Relaxed structures: amorphous As22Ge14Se64

A learned potential made each cell by melting and quenching, and DFT then relaxed it at 0 K.

A cell of the glass, with its volume free (As22Ge14Se64), relaxed in r2SCAN+rVV10:
100
Lattice="14.5414 0 0 0 14.5414 0 0 0 14.5414" pbc="T T T"
Se 0.47 7.48 0.133
As 4.218 8.306 0.051
As 7.896 4.915 0.316
As 1.899 5.703 0.933
Se 3.2 0.489 1.311
Se 11.213 11.528 1.342
As 9.406 9.957 1.368
Se 4.102 6.541 1.678
Se 0.118 2.703 1.851
Se 10.98 8.185 1.908
As 2.536 2.62 2.274
Se 9.383 4.674 2.257
As 6.519 0.897 2.384
Se 8.939 0.764 2.673
Se 7.245 8.055 2.89
Se 0.78 5.974 3.042
Ge 9.331 6.879 3.062
Se 5.93 3.081 3.294
As 1.785 8.154 3.306
Se 12.295 0.73 3.483
Se 8.311 10.11 3.55
Ge 3.441 14.306 3.567
Se 14.437 9.508 3.966
As 13.884 2.414 4.101
Se 5.746 13.93 4.097
Se 12.402 4.347 4.21
Se 2.238 12.37 4.254
Se 10.293 12.35 4.446
Se 2.528 1.739 4.555
As 9.107 14.455 4.893
As 11.307 8.917 5.112
As 10.49 3.455 5.355
Se 9.901 6.959 5.37
Se 6.333 5.684 5.46
Se 2.74 7.859 5.516
Se 13.495 7.969 5.5
As 0.542 13.557 5.549
As 11.23 1.056 5.588
Ge 6.105 3.335 5.649
Se 2.824 5.566 6.014
As 13.885 11.559 6.499
Se 7.896 2.198 6.777
Ge 10.529 11.969 6.793
Se 4.433 11.525 6.926
Se 4.295 2.568 7.01
Se 6.892 8.878 7.02
As 12.453 5.587 7.434
Se 10.84 9.7 7.356
Se 1.777 14.308 7.442
Se 8.476 12.871 7.574
Se 11.117 3.627 7.732
Ge 6.415 6.639 7.659
Se 12.424 13.083 7.732
Se 14.3 4.165 8.038
Se 1.745 5.431 8.093
Se 0.764 10.678 8.192
Ge 2.58 12.233 8.269
Se 3.573 8.663 8.649
As 5.507 10.117 8.595
Ge 7.557 3.428 8.79
Se 8.281 5.689 8.811
Se 5.171 3.51 9.033
Se 4.657 6.693 9.29
Se 11.664 6.971 9.276
As 9.071 12.802 9.908
Se 9.051 10.362 10.042
Se 2.393 1.752 10.215
Se 8.855 2.285 10.432
Se 3.249 12.822 10.479
Se 6.789 13.243 10.539
Se 0.525 7.106 10.62
Se 12.973 1.254 10.783
Ge 12.842 6.584 11.274
As 2.673 3.859 11.394
As 3.784 10.699 11.521
Ge 0.623 1.365 11.726
Se 6.713 8.538 11.895
Se 6.246 4.745 12.037
Ge 7.361 2.653 12.241
Se 11.496 12.261 12.176
As 8.499 10.076 12.341
Se 5.401 1.324 12.362
Se 12.356 4.579 12.38
Se 1.6 10.374 12.512
Se 3.628 7.009 12.621
Ge 1.475 7.994 12.588
Ge 7.029 12.069 12.589
Ge 12.757 14.241 12.566
Se 12.017 8.11 12.902
Se 0.519 13.928 13.029
Se 1.109 3.217 13.139
As 4.462 3.44 13.11
Se 9.2 6.285 13.358
Se 4.829 11.791 13.464
As 11.467 6.071 14.128
Se 6.612 8.083 14.232
Ge 10.41 12.981 14.191
Se 8.605 2.652 14.264
Se 8.064 13.406 14.306
Se 11.567 0.492 14.461

A cell of the glass, with its volume free (As22Ge14Se64), relaxed in r2SCAN+rVV10:
100
Lattice="14.4484 0 0 0 14.4484 0 0 0 14.4484" pbc="T T T"
Se 8.902 5.715 0.406
Se 6.605 6.141 0.442
As 4.025 9.764 0.442
Se 5.266 13.994 0.516
Se 13.36 1.751 0.603
Ge 13.938 13.905 0.677
Se 12.673 9.67 0.826
Se 1.74 13.353 1.319
Se 7.254 9.768 1.549
Se 4.029 7.797 1.845
Se 1.782 3.995 2.056
As 4.702 2.58 2.205
Se 7.078 2.09 2.307
As 6.393 7.639 2.328
As 13.911 10.916 2.479
Se 12.729 13.011 2.494
Ge 14.382 2.537 2.6
Se 0.201 7.511 2.674
Se 10.665 7.315 3.314
Se 8.04 12.691 3.513
Se 4.915 4.547 3.648
Ge 0.657 5.387 3.643
As 7.278 4.049 3.704
As 8.358 10.301 3.662
Se 13.077 4.143 3.769
Se 4.228 0.905 3.889
Se 10.234 0.848 4.006
Se 0.497 0.835 4.127
Ge 12.799 7.913 4.124
As 10.235 12.882 4.509
Se 12.813 10.266 4.557
As 2.431 2.039 4.979
Se 1.455 11.125 5.042
Se 6.535 9.941 5.194
Se 3.645 12.012 5.178
Se 7.719 6.503 5.388
Se 1.959 5.591 5.599
As 10.133 6.726 5.644
Se 7.47 2.618 5.659
Se 11.286 1.705 5.905
Se 13.018 6.78 6.216
As 0.864 7.626 6.448
Se 9.835 8.876 6.726
Se 2.669 0.466 6.809
As 7.456 8.462 6.844
Se 3.895 8.81 6.88
Se 10.005 12.82 6.884
As 9.432 0.742 7.132
Ge 0.443 11.858 7.102
Se 13.485 13.774 7.081
Ge 7.453 4.199 7.433
Ge 3.925 11.174 7.387
Se 6.298 13.979 7.439
Se 5.334 5.314 7.553
Se 14.257 3.134 7.799
Ge 0.603 0.92 7.882
Se 13.332 10.262 7.908
As 5.064 1.443 8.426
Se 9.286 5.317 8.476
Se 5.846 11.997 8.607
Se 2.162 12.013 8.735
Se 0.963 7.121 8.775
As 3.379 7.475 8.813
As 10.884 3.541 9.21
Se 10.073 1.141 9.387
Se 6.999 2.8 9.534
Se 12.041 6.297 9.589
Ge 5.483 4.724 9.847
As 13.33 11.565 9.958
As 13.581 2.481 10.084
Se 0.824 0.759 10.24
Se 4.341 0.262 10.37
Se 10.944 11.187 10.355
Se 3.281 4.114 10.548
Se 3.811 9.1 10.49
Se 6.517 6.503 11.06
Se 0.139 9.886 11.248
Se 10.602 3.518 11.595
Ge 12.334 5.191 11.597
Se 0.004 4.063 11.678
Se 7.488 13.654 11.663
Ge 3.963 2.182 11.761
As 11.437 9.443 11.956
As 4.539 7.488 12.138
Se 2.984 12.178 12.281
As 9.644 6.603 12.722
As 9.693 13.884 12.708
Se 5.921 2.809 12.92
Se 9.271 9.014 12.9
Se 13.119 13.142 13.013
Se 5.71 9.296 13.19
As 1.021 10.998 13.216
Se 2.254 1.602 13.298
Ge 6.749 0.634 13.385
Se 11.918 6.412 13.587
Ge 11.747 11.193 13.698
Se 2.016 8.868 13.91
Ge 3.105 13.903 13.911
Se 8.863 1.102 14.293
Se 9.708 12.159 14.402

A cell of the glass, with its volume free (As22Ge14Se64), relaxed in r2SCAN+rVV10:
100
Lattice="14.4927 0 0 0 14.4927 0 0 0 14.4927" pbc="T T T"
As 9.318 9.664 0.031
Se 13.526 0.638 0.213
As 13.345 9.243 0.371
Se 1.029 10.372 0.363
Se 9.631 0.944 0.452
As 4.851 13.862 0.456
Se 6.139 2.818 0.817
Se 9.304 4.559 0.926
Se 7.175 7.349 0.863
Se 14.354 7.174 1.42
Se 3.86 7.687 1.651
Ge 1.706 8.67 1.854
Ge 12.77 12.106 2.149
As 12.113 5.088 2.502
Se 7.776 13.586 2.544
Se 12.298 9.854 2.576
Se 5.176 10.915 2.581
Se 0.526 12.726 2.674
Se 10.465 6.766 3.059
Se 3.243 6.042 3.428
Se 11.098 3.082 3.474
Se 11.68 13.746 3.534
As 6.077 8.916 3.586
As 7.138 1.143 3.723
Se 0.273 1.916 4.018
Se 4.768 0.777 4.111
Se 1.577 9.508 4.051
As 6.61 12.128 4.083
Ge 13.95 14.18 4.225
Se 8.071 10.218 4.295
Se 13.678 5.394 4.368
Se 7.703 5.792 4.804
Ge 12.968 3.203 4.932
Ge 2.948 7.773 4.972
As 10.088 5.885 5.276
Se 4.95 8.761 5.765
As 10.112 12.139 5.937
Se 7.695 0.545 6.027
Se 10.51 8.127 6.053
Se 12.156 10.705 6.171
Ge 5.376 0.187 6.342
As 14.254 8.226 6.488
Se 0.152 13.954 6.489
Se 4.544 4.938 6.601
Se 4.62 12.447 6.717
Se 1.734 6.909 6.84
Ge 6.782 5.686 6.987
Se 12.313 2.948 7.165
Se 1.039 10.372 7.201
Se 11.054 13.922 7.282
Ge 13.667 12.004 7.423
Se 8.512 11.579 7.649
Se 4.243 1.29 8.084
As 14.331 3.931 8.196
Se 7.116 7.709 8.164
Ge 11.116 7.568 8.265
Ge 5.086 3.487 8.391
Se 7.446 3.829 8.351
Se 13.475 7.482 8.638
Se 10.16 5.45 8.722
Se 0.9 1.945 9.043
Ge 4.179 12.317 9.056
As 9.692 13.104 9.101
Se 8.494 0.72 9.236
Se 3.928 9.956 9.447
As 1.587 9.571 9.463
Se 2.077 13.342 9.573
Se 2.869 5.855 9.83
Se 13.241 12.045 9.779
As 8.546 6.832 9.935
Se 10.063 8.737 10.021
Se 13.314 4.327 10.339
Se 3.947 3.866 10.45
Se 5.942 13.106 10.4
As 0.892 11.611 10.743
As 14.036 2.121 11.03
Se 11.114 0.596 11.48
As 8.677 0.609 11.643
Se 5.64 6.723 11.837
As 3.301 7.335 11.752
Se 8.164 2.969 11.893
Se 14.38 8.038 12.106
As 5.174 11.785 12.34
Se 7.908 9.69 12.528
Se 1.361 2.531 12.553
Se 3.33 13.146 13.219
As 0.275 6.196 13.347
Se 10.372 11.61 13.448
Se 12.37 3.688 13.452
Se 2.625 5.805 13.465
Ge 6.11 8.376 13.473
Ge 11.578 1.437 13.641
Se 4.814 1.527 13.866
As 8.726 6.274 13.857
Se 6.725 12.725 13.93
Se 10.702 7.718 13.968
Se 4.153 9.466 14.007
Ge 8.273 2.773 14.247
Se 12.551 12.099 14.177
As 14.449 2.881 14.462

A cell of the glass, with its volume free (As22Ge14Se64), relaxed in r2SCAN+rVV10:
100
Lattice="14.3564 0 0 0 14.3564 0 0 0 14.3564" pbc="T T T"
Se 6.68 2.659 0.113
Se 9.72 9.711 0.195
Se 3.165 5.641 0.364
Ge 2.051 9.846 0.443
Ge 6.457 0.345 0.519
Ge 11.986 10.301 0.666
Se 12.441 2.059 0.805
Ge 12.667 4.394 0.799
Se 5.435 6.184 0.91
Se 13.279 8.297 0.869
As 8.897 2.419 1.108
Se 0.963 11.864 1.056
Se 8.639 0 1.388
Se 7.373 11.251 1.839
Se 10.878 5.475 1.969
Se 4.751 14.104 2.096
Se 0.01 5.338 2.187
Se 2.333 8.295 2.205
Se 12.036 11.974 2.323
As 4.634 8.926 2.548
As 12.638 6.939 2.791
As 4.977 5.25 3.1
As 8.659 9.685 3.217
Se 2.225 2.735 3.33
Ge 5.774 12.272 3.269
Se 14.028 0.025 3.739
Se 7.118 4.264 3.838
Se 10.795 1.711 3.878
Se 4.066 10.811 3.989
Ge 10.676 10.989 4.039
As 1.978 0.483 4.215
As 13.136 2.204 4.213
Se 4.835 7.31 4.369
Se 9.432 6.877 4.496
As 5.714 2.606 4.886
Se 7.163 13.118 5.004
Se 7.531 9.879 5.286
Se 12.044 9.538 5.406
Ge 2.349 3.426 5.608
Se 10.476 12.762 5.646
As 1.214 11.594 5.696
As 10.221 5.067 6.037
Se 1.364 9.178 5.965
As 10.496 2.349 6.145
Se 4.481 4.296 6.128
As 7.683 7.549 6.05
Se 0.859 5.015 6.492
As 5.635 14.206 6.459
Se 1.933 1.265 6.553
Se 12.757 2.088 6.639
Se 7.1 1.791 6.683
Ge 12.016 11.423 6.84
Se 3.068 12.04 7.211
Se 8.25 4.824 7.399
Se 14.098 12.321 7.456
Se 11.61 5.953 7.631
Se 4.653 8.338 7.739
Ge 2.745 9.717 7.812
Se 8.911 8.414 7.941
Se 7.464 11.39 8.199
As 0.993 3.784 8.62
Se 6.003 13.136 8.663
Se 9.677 0.079 8.829
As 4.496 2.465 8.981
As 9.259 6.32 9.055
Se 11.374 10.908 9.094
Ge 9.388 12.128 9.405
Se 3.112 4.404 9.549
Se 1.237 9.454 9.597
Se 6.588 6.111 9.705
Se 14.23 5.491 9.871
Se 3.362 0.559 10.036
Se 11.069 3.216 9.975
As 5.726 8.388 9.983
Se 13.394 0.332 10.17
Ge 11.103 0.9 10.548
Se 6.05 2.711 10.852
Ge 13.036 3.864 11.161
Se 10.703 8.07 11.219
As 2.659 10.115 11.446
Se 4.177 7.549 11.527
Se 14.231 1.867 11.737
Se 8.825 11.699 11.676
Se 1.725 12.429 11.755
Ge 4.67 1.118 11.934
As 6.399 5.906 12.168
Se 8.711 4.839 12.318
Ge 10.508 10.167 12.324
Se 10.205 0.328 12.682
Se 5.9 13.615 12.783
Se 3.088 4.177 12.923
Se 7.381 7.969 12.919
Se 1.187 8.822 12.857
Se 12.592 11.174 12.902
Se 12.786 5.402 12.981
As 9.565 6.905 13.16
As 10.555 2.489 13.567
Se 3.319 1.937 13.748
As 2.683 12.818 13.902
Se 4.127 10.843 14.162

A cell of the glass, with its volume free (As22Ge14Se64), relaxed in r2SCAN+rVV10:
100
Lattice="14.5722 0 0 0 14.5722 0 0 0 14.5722" pbc="T T T"
Ge 8.314 2.993 0.134
Se 3.478 4.089 0.378
Se 3.986 10.871 0.68
As 12.651 14.252 0.66
Se 7.431 0.988 0.99
Se 4.873 7.411 1.007
Se 7.719 10.225 1.044
As 1.306 3.379 1.174
Se 12.643 8.048 1.183
Se 9.49 4.262 1.775
Ge 5.603 9.531 1.841
Se 11.734 1.492 1.932
As 7.323 5.411 1.948
As 5.464 1.899 2.209
Se 0.778 5.406 2.424
Se 0.083 10.933 2.492
Se 11.092 11.081 2.531
Ge 12.944 12.592 2.525
As 12.794 9.448 3.115
Se 2.205 2.244 3.216
Se 6.207 3.85 3.44
Se 2.311 13.291 3.531
Se 11.9 5.654 3.725
Se 2.988 9.258 4.003
Se 5.931 0.415 4.095
Ge 11.402 0.53 4.084
Se 9.207 14.156 4.07
Se 5.328 9.408 4.189
Ge 1.65 4.244 4.302
Se 13.178 13.674 4.618
As 9.957 8.83 4.743
Se 8.292 10.548 5.021
Ge 2.576 11.405 4.952
Ge 3.887 14.261 5.042
Se 8.555 6.948 5.116
As 10.15 5.132 5.341
Se 3.394 5.501 5.302
Se 0.185 7.536 5.514
Ge 13.311 5.667 5.617
Se 11.425 2.162 5.779
Se 0.041 3.712 5.976
Se 0.583 11.073 6.208
As 9.053 1.969 6.251
Se 4.385 12.262 6.275
Se 8.872 14.107 6.392
Se 3.024 1.298 6.589
As 1.844 6.386 6.931
Se 10.985 9.333 6.888
Se 7.271 9.842 7.006
Se 6.361 4.785 7.189
Se 11.609 5.642 7.235
Se 3.245 8.253 7.583
Ge 1.481 9.8 7.997
As 2.081 14.106 7.959
Se 11.743 14.032 8.249
As 9.187 9.335 8.436
Se 9.549 2.766 8.468
Se 0.172 0.889 8.605
Ge 7.266 3.302 8.811
Se 8.904 6.927 8.81
Se 6.313 1.164 8.863
As 6.549 6.44 8.962
Se 14.162 8.811 9.01
As 10.192 12.471 9.177
As 13.701 13.487 9.517
Se 2.287 11.115 9.759
As 4.25 1.802 9.892
Se 3.485 14.113 9.943
Se 1.21 4.165 10.01
Se 6.878 4.728 10.654
Se 11.639 5.128 10.715
Se 11.601 11.144 10.662
As 7.43 11.956 10.828
Se 9.025 13.774 10.835
As 0.374 10.067 10.963
As 10.87 7.396 11.18
Se 2.884 5.02 11.411
As 14.386 3.145 11.685
As 1.597 7.992 11.718
Se 13.164 14.488 11.651
Se 3.94 8.696 11.881
Se 8.596 10.156 12.033
Se 5.144 1.787 12.173
Se 12.936 8.072 12.387
Ge 12.115 12.567 12.509
Se 1.423 1.63 12.632
Se 9.599 2.599 12.768
Ge 3.276 3.099 12.808
Se 6.099 12.422 12.779
Ge 10.783 4.677 12.872
Se 9.514 6.694 13.057
Se 14.471 4.977 13.274
As 6.626 10.155 13.429
Se 13.65 11.295 13.847
As 11.934 9.564 14.028
Se 1.259 8.124 14.132
Ge 3.512 8.769 14.191
Se 10.625 13.376 14.202
Se 6.691 4.681 14.305
Se 12.56 4.318 14.464

A cell of the glass, with its volume free (As22Ge14Se64), relaxed in r2SCAN+rVV10:
100
Lattice="14.3998 0 0 0 14.3998 0 0 0 14.3998" pbc="T T T"
Se 10.883 3.193 0.153
As 2.834 0.117 0.341
Se 13.9 9.606 0.319
Ge 3.787 11.405 0.5
Se 6.207 6.778 0.739
Se 12.226 12.412 0.685
Se 1.671 12.463 0.822
Se 8.857 0.021 0.956
As 11.932 0.406 1.117
Se 0.74 4.776 1.059
Se 10.001 6.14 1.327
Se 8.809 9.33 1.288
Se 7.444 3.175 1.455
As 13.741 6.591 1.572
Se 14.235 0.966 1.707
Se 0.948 8.467 1.845
As 6.819 11.827 2.354
Se 4.768 10.602 2.539
Se 3.112 1.103 2.596
As 9.481 7.753 3.051
Se 9.991 11.626 3.314
Se 4.788 4.516 3.355
Se 6.36 13.924 3.445
Se 12.254 3.911 3.454
Se 11.776 8.358 3.47
Se 13.553 11.439 3.733
As 2.934 13.378 3.729
Ge 13.504 1.876 3.769
Se 9.005 1.838 4.249
Se 2.398 6.879 4.171
As 7.991 10.583 4.196
Se 12.102 0.189 4.721
As 5.007 2.465 4.666
As 11.581 10.44 4.724
Se 5.965 7.696 4.768
As 13.846 4.905 4.997
Se 0.681 2.817 5.245
As 4.346 5.904 5.244
Se 4.858 13.493 5.173
Se 2.476 10.596 5.391
Se 1.4 13.888 5.531
As 7.62 3.137 5.641
Se 8.988 5.153 5.569
As 10.826 1.872 5.845
As 0.375 11.717 5.825
Ge 1.821 8.383 5.91
Se 7.731 12.025 6.121
Se 13.86 8.368 6.289
Ge 7.515 6.851 6.352
Se 3.836 2.796 6.517
Se 12.237 4.972 6.825
Se 9.196 8.467 6.873
Se 9.806 0.373 7.436
Ge 7.922 10.326 7.714
As 7.895 1.735 7.83
Se 2.721 7.534 7.95
Se 6.257 5.845 8.136
Se 5.751 9.671 8.373
Se 14.396 0.515 8.53
Ge 14.014 8.952 8.59
Se 1.256 4.356 8.827
Ge 13.429 5.206 8.853
Se 12.757 10.935 8.887
Se 1.9 9.389 9.161
Se 8.836 3.375 9.288
Se 8.934 11.531 9.498
Se 3.84 14.043 9.534
Ge 6.37 7.716 9.56
Ge 0.128 2.506 9.859
Se 4.865 3.293 9.911
Se 12.937 7.286 9.907
Ge 1.543 14.14 10.157
Se 12.48 3.576 10.343
Se 8.604 7.737 10.397
Ge 7.042 3.064 10.799
Se 1.265 12.003 11.121
As 4.418 1.267 11.24
Ge 8.636 9.94 11.234
As 13.36 11.259 11.194
Se 4.754 7.45 11.25
Se 12.043 13.266 11.36
Se 6.801 0.812 11.496
As 4.762 9.852 11.62
Se 1.235 1.526 11.727
Se 7.715 4.784 12.31
Se 0.822 6.91 12.472
Se 3.018 4.544 12.622
Se 10.63 9.891 12.552
Se 6.868 10.197 12.833
Ge 10.851 12.218 13.171
Se 11.899 1.451 13.322
Se 8.63 12.981 13.539
Se 3.382 9.494 13.558
As 13.257 7.532 13.667
Se 4.408 3.304 14.042
As 8.736 2.141 14.126
Se 4.897 13.339 14.084
As 2.294 6.176 14.247
Ge 6.375 4.597 14.271
As 8.429 7.395 14.305
